Relaxed surfaces of VAlPd6 (Fm-3m)

Miller indices refer to the conventional cell with roughly a = 7.8 Å. A slab's termination, or an adsorbate's site, needn't be the most stable one. Unless it was free, the lattice is the bulk crystal's, which may come from another functional.

A (111) slab (4 Al, 24 Pd and 4 V atoms, net moment 1.3 μB), relaxed in r2SCAN with the first 16 atoms held:
32
Lattice="5.4783 0 0 -2.7391 4.7443 0 0 0 30.22" pbc="T T F"
Pd 0 1.581 11.751
Al 2.739 1.581 11.751
Pd -1.37 3.954 11.751
Pd 1.37 3.954 11.751
V 0 0 13.999
Pd 2.739 0 13.984
Pd -1.37 2.372 13.984
Pd 1.37 2.372 13.984
Pd 1.37 0.791 16.221
Pd 4.109 0.791 16.221
Al 0 3.163 16.221
Pd 2.739 3.163 16.221
V 2.739 1.581 18.444
Pd 0 1.581 18.459
Pd -1.37 3.954 18.459
Pd 1.37 3.954 18.459
Pd -1.354 2.381 7.271
Pd 1.354 2.381 7.271
Pd 0 4.726 7.271
Al 0 0 7.484
V 0 3.163 9.374
Pd 1.379 0.796 9.53
Pd 4.1 0.796 9.53
Pd 2.739 3.152 9.53
Al 0 0 20.742
Pd 2.739 0.01 20.67
Pd 1.378 2.367 20.67
Pd 4.1 2.367 20.67
V 0 3.163 22.834
Pd 1.354 0.782 22.915
Pd 4.124 0.782 22.915
Pd 2.739 3.18 22.915

A (311) slab (12 Al, 72 Pd and 12 V atoms), relaxed in r2SCAN with the first 32 atoms held:
96
Lattice="5.4783 0 0 0 18.1604 0 0 0 27.4075" pbc="T T F"
Pd 0 0.828 11.952
V 2.739 0.814 11.954
Pd 1.369 5.365 11.952
Pd 4.109 5.365 11.952
V 0 9.894 11.954
Pd 2.739 9.908 11.952
Pd 1.37 14.445 11.952
Pd 4.108 14.445 11.952
Al 0 3.303 13.12
Pd 2.739 3.303 13.12
Pd 1.37 7.843 13.12
Pd 4.109 7.843 13.12
Pd 0 12.383 13.12
Al 2.739 12.383 13.12
Pd 1.37 16.923 13.12
Pd 4.109 16.923 13.12
Pd 1.369 1.241 14.287
Pd 4.109 1.241 14.287
Pd 0 5.778 14.288
V 2.739 5.792 14.286
Pd 1.37 10.321 14.287
Pd 4.108 10.321 14.287
V 0 14.872 14.286
Pd 2.739 14.858 14.288
Pd 1.37 3.716 15.456
Pd 4.109 3.716 15.456
Al 0 8.256 15.456
Pd 2.739 8.256 15.456
Pd 1.37 12.796 15.456
Pd 4.109 12.796 15.456
Pd 0 17.336 15.456
Al 2.739 17.336 15.456
Pd 2.739 0.376 7.339
Pd 0 9.456 7.339
Pd 1.361 4.427 7.441
Pd 4.118 4.427 7.441
Pd 1.378 13.507 7.441
Pd 4.1 13.507 7.441
V 2.739 8.981 7.487
V 0 18.061 7.487
Pd 0 2.249 8.211
Pd 2.739 11.329 8.211
Pd 1.367 7.066 8.321
Pd 4.111 7.066 8.321
Pd 1.372 16.146 8.321
Pd 4.106 16.146 8.321
Al 2.739 2.556 8.56
Al 0 11.636 8.56
V 0 4.977 9.56
Pd 2.739 5.093 9.635
V 2.739 14.057 9.56
Pd 0 14.173 9.635
Pd 1.383 0.395 9.682
Pd 4.095 0.395 9.682
Pd 1.356 9.476 9.682
Pd 4.122 9.476 9.682
Pd 1.358 2.918 10.73
Pd 4.121 2.918 10.73
Pd 0 7.376 10.748
Pd 1.382 11.998 10.73
Pd 4.097 11.998 10.73
Pd 2.739 16.456 10.748
Al 2.739 7.446 10.751
Al 0 16.526 10.751
V 0 1.633 16.678
Pd 2.739 1.704 16.655
Pd 1.386 6.16 16.682
Pd 4.092 6.16 16.682
V 2.739 10.713 16.678
Pd 0 10.784 16.655
Pd 1.353 15.24 16.682
Pd 4.125 15.24 16.682
Pd 1.348 8.677 17.733
Pd 4.13 8.677 17.733
Pd 1.391 17.757 17.733
Pd 4.087 17.757 17.733
Pd 0 4.008 17.772
Al 2.739 4.117 17.769
Pd 2.739 13.088 17.772
Al 0 13.197 17.769
V 0 6.538 18.869
V 2.739 15.618 18.869
Pd 1.373 2.02 19.057
Pd 4.105 2.02 19.057
Pd 1.366 11.1 19.057
Pd 4.112 11.1 19.057
Pd 2.739 6.838 19.197
Pd 0 15.918 19.197
Al 0 0.106 19.837
Al 2.739 9.186 19.837
Pd 1.377 4.665 19.942
Pd 4.102 4.665 19.942
Pd 1.363 13.746 19.942
Pd 4.116 13.746 19.942
Pd 0 8.721 20.09
Pd 2.739 17.801 20.09

A (100) slab (12 Al, 72 Pd and 12 V atoms), relaxed in r2SCAN with the first 32 atoms held:
96
Lattice="5.4783 0 0 0 21.9056 0 0 0 24.251" pbc="T T F"
Pd 1.37 1.368 11.154
Pd 4.109 1.368 11.154
Pd 1.37 4.105 11.155
Pd 4.108 4.105 11.155
Pd 1.37 6.845 11.154
Pd 4.109 6.845 11.154
Pd 1.369 9.584 11.153
Pd 4.109 9.584 11.153
Pd 1.37 12.321 11.154
Pd 4.109 12.321 11.154
Pd 1.37 15.058 11.155
Pd 4.108 15.058 11.155
Pd 1.37 17.797 11.154
Pd 4.109 17.797 11.154
Pd 1.369 20.537 11.153
Pd 4.109 20.537 11.153
Pd 2.739 0.002 13.09
Pd 0 2.738 13.091
Al 2.739 2.738 13.091
V 0 5.487 13.083
Pd 2.739 5.475 13.092
Pd 0 8.215 13.091
Al 2.739 8.215 13.091
V 0 10.943 13.098
Pd 2.739 10.954 13.09
Pd 0 13.691 13.091
Al 2.739 13.691 13.091
V 0 16.439 13.083
Pd 2.739 16.428 13.092
Pd 0 19.167 13.091
Al 2.739 19.167 13.091
V 0 21.895 13.098
Pd 1.373 1.371 7.337
Pd 4.106 1.371 7.337
Pd 1.371 4.105 7.326
Pd 4.107 4.105 7.326
Pd 1.37 6.847 7.325
Pd 4.108 6.847 7.325
Pd 1.372 9.581 7.336
Pd 4.106 9.581 7.336
Pd 1.373 12.324 7.337
Pd 4.106 12.324 7.337
Pd 1.371 15.057 7.326
Pd 4.107 15.057 7.326
Pd 1.37 17.799 7.325
Pd 4.108 17.799 7.325
Pd 1.372 20.534 7.336
Pd 4.106 20.534 7.336
V 2.739 2.753 9.076
V 2.739 8.2 9.066
V 2.739 13.705 9.076
V 2.739 19.153 9.066
Al 0 0.001 9.184
Pd 2.739 -0.002 9.225
Pd 0 2.742 9.222
Al 0 5.476 9.176
Pd 2.739 5.478 9.22
Pd 0 8.211 9.223
Al 0 10.954 9.184
Pd 2.739 10.951 9.225
Pd 0 13.695 9.222
Al 0 16.428 9.176
Pd 2.739 16.431 9.22
Pd 0 19.163 9.223
Pd 1.373 1.373 15.038
Pd 4.105 1.373 15.038
Pd 1.374 4.106 15.038
Pd 4.105 4.106 15.038
Pd 1.373 6.848 15.043
Pd 4.106 6.848 15.043
Pd 1.373 9.58 15.04
Pd 4.105 9.58 15.04
Pd 1.373 12.326 15.038
Pd 4.105 12.326 15.038
Pd 1.374 15.059 15.038
Pd 4.105 15.059 15.038
Pd 1.373 17.801 15.043
Pd 4.106 17.801 15.043
Pd 1.373 20.533 15.04
Pd 4.105 20.533 15.04
Al 0 0.001 16.739
Al 0 5.476 16.745
Al 0 10.954 16.739
Al 0 16.429 16.745
V 2.739 2.721 16.907
V 2.739 8.215 16.901
V 2.739 13.674 16.907
V 2.739 19.168 16.901
Pd 0 2.75 17.03
Pd 2.739 5.465 17.027
Pd 0 8.216 17.036
Pd 2.739 10.95 17.036
Pd 0 13.703 17.03
Pd 2.739 16.418 17.027
Pd 0 19.168 17.036
Pd 2.739 21.903 17.036

A (331) slab (12 Al, 72 Pd and 12 V atoms), relaxed in r2SCAN with the first 32 atoms held:
96
Lattice="5.4783 0 0 0 23.8724 0 0 0 24.3348" pbc="T T F"
Pd 1.37 5.341 10.834
Pd 4.109 5.341 10.834
Al 0 11.309 10.834
Pd 2.739 11.309 10.834
Pd 1.37 17.277 10.834
Pd 4.109 17.277 10.834
Pd 0 23.245 10.834
Al 2.739 23.245 10.834
Pd 1.369 1.573 11.724
Pd 4.109 1.573 11.724
V 0 7.549 11.731
Pd 2.739 7.538 11.721
Pd 1.37 13.509 11.724
Pd 4.108 13.509 11.724
Pd 0 19.475 11.721
V 2.739 19.485 11.731
Al 0 3.77 12.611
Pd 2.739 3.77 12.611
Pd 1.37 9.738 12.611
Pd 4.109 9.738 12.611
Pd 0 15.706 12.611
Al 2.739 15.706 12.611
Pd 1.37 21.674 12.611
Pd 4.109 21.674 12.611
Pd 2.739 0.001 13.501
Pd 1.369 5.967 13.498
Pd 4.109 5.967 13.498
Pd 0 11.937 13.501
V 2.739 11.927 13.491
Pd 1.37 17.903 13.498
Pd 4.108 17.903 13.498
V 0 23.863 13.491
Pd 2.739 2.525 7.312
Pd 0 14.461 7.312
Pd 1.413 8.462 7.375
Pd 4.066 8.462 7.375
Pd 1.327 20.398 7.375
Pd 4.152 20.398 7.375
Al 0 2.594 7.594
Al 2.739 14.53 7.594
Pd 1.385 4.731 8.15
Pd 4.093 4.731 8.15
Pd 0 10.685 8.189
Pd 1.354 16.667 8.15
Pd 4.124 16.667 8.15
Pd 2.739 22.622 8.189
V 2.739 10.549 8.272
V 0 22.485 8.272
Pd 1.358 0.91 8.979
Pd 4.121 0.91 8.979
Pd 1.381 12.846 8.979
Pd 4.097 12.846 8.979
Pd 0 6.896 9.088
Al 2.739 6.919 9.087
Pd 2.739 18.832 9.088
Al 0 18.855 9.087
V 2.739 3.181 9.78
V 0 15.117 9.78
Pd 0 3.147 10.002
Pd 1.352 9.099 9.979
Pd 4.127 9.099 9.979
Pd 2.739 15.083 10.002
Pd 1.388 21.035 9.979
Pd 4.091 21.035 9.979
Pd 1.357 2.215 14.351
Pd 4.121 2.215 14.351
Al 2.739 8.147 14.436
Pd 0 8.167 14.364
Pd 1.382 14.152 14.351
Pd 4.096 14.152 14.351
Al 0 20.083 14.436
Pd 2.739 20.103 14.364
V 2.739 4.345 15.345
Pd 0 4.408 15.254
V 0 16.281 15.345
Pd 2.739 16.344 15.254
Pd 1.357 10.433 15.351
Pd 4.121 10.433 15.351
Pd 1.382 22.37 15.351
Pd 4.096 22.37 15.351
Al 2.739 0.724 15.995
Al 0 12.66 15.995
Pd 0 0.634 16.146
Pd 2.739 12.57 16.146
Pd 1.393 6.549 16.176
Pd 4.085 6.549 16.176
Pd 1.346 18.486 16.176
Pd 4.132 18.486 16.176
V 0 8.713 16.83
V 2.739 20.65 16.83
Pd 2.739 8.751 16.937
Pd 0 20.687 16.937
Pd 1.419 2.819 16.97
Pd 4.059 2.819 16.97
Pd 1.32 14.755 16.97
Pd 4.158 14.755 16.97
